Relaxed crystal structures

Cu3TaS4 (P-43m), relaxed in r2SCAN+rVV10:
{"group": "P-43m", "cell": {"a": 5.448}, "sites": [["Cu", "3c", 0, 0.5, 0.5], ["Ta", "1b", 0.5, 0.5, 0.5], ["S", "4e", 0.2553, 0.2553, 0.2553]]}

Ag3TaS4 (P-43m), relaxed in r2SCAN+rVV10:
{"group": "P-43m", "cell": {"a": 6.015}, "sites": [["Ag", "3c", 0, 0.5, 0.5], ["Ta", "1b", 0.5, 0.5, 0.5], ["S", "4e", 0.2761, 0.2761, 0.2761]]}

Li3NbSe4 (P-43m), relaxed in r2SCAN+rVV10:
{"group": "P-43m", "cell": {"a": 6.183}, "sites": [["Li", "3c", 0, 0.5, 0.5], ["Nb", "1b", 0.5, 0.5, 0.5], ["Se", "4e", 0.2755, 0.2755, 0.2755]]}

Li3TaTe4 (P-43m), relaxed in r2SCAN+rVV10:
{"group": "P-43m", "cell": {"a": 6.52}, "sites": [["Li", "3c", 0, 0.5, 0.5], ["Ta", "1b", 0.5, 0.5, 0.5], ["Te", "4e", 0.2677, 0.2677, 0.2677]]}

Na3TaTe4 (P-43m), relaxed in r2SCAN+rVV10:
{"group": "P-43m", "cell": {"a": 7.467}, "sites": [["Na", "3c", 0, 0.5, 0.5], ["Ta", "1b", 0.5, 0.5, 0.5], ["Te", "4e", 0.2968, 0.2968, 0.2968]]}

Li3SbSe4 (P-43m), relaxed in r2SCAN+rVV10:
{"group": "P-43m", "cell": {"a": 6.247}, "sites": [["Li", "3c", 0, 0.5, 0.5], ["Sb", "1b", 0.5, 0.5, 0.5], ["Se", "4e", 0.2711, 0.2711, 0.2711]]}

Cd3ZnTe4 (P-43m), relaxed in r2SCAN+rVV10:
{"group": "P-43m", "cell": {"a": 6.49}, "sites": [["Cd", "3c", 0, 0.5, 0.5], ["Zn", "1b", 0.5, 0.5, 0.5], ["Te", "4e", 0.2485, 0.2485, 0.2485]]}

MgCd3Te4 (P-43m), relaxed in r2SCAN+rVV10:
{"group": "P-43m", "cell": {"a": 6.495}, "sites": [["Cd", "3c", 0, 0.5, 0.5], ["Mg", "1b", 0.5, 0.5, 0.5], ["Te", "4e", 0.2429, 0.2429, 0.2429]]}

Mg3ZnTe4 (P-43m), relaxed in BEEF-vdW:
{"group": "P-43m", "cell": {"a": 6.595}, "sites": [["Mg", "3c", 0, 0.5, 0.5], ["Zn", "1b", 0.5, 0.5, 0.5], ["Te", "4e", 0.2559, 0.2559, 0.2559]]}

MgCd3S4 (P-43m), relaxed in BEEF-vdW:
{"group": "P-43m", "cell": {"a": 6.193}, "sites": [["Cd", "3c", 0, 0.5, 0.5], ["Mg", "1b", 0.5, 0.5, 0.5], ["S", "4e", 0.2693, 0.2693, 0.2693]]}
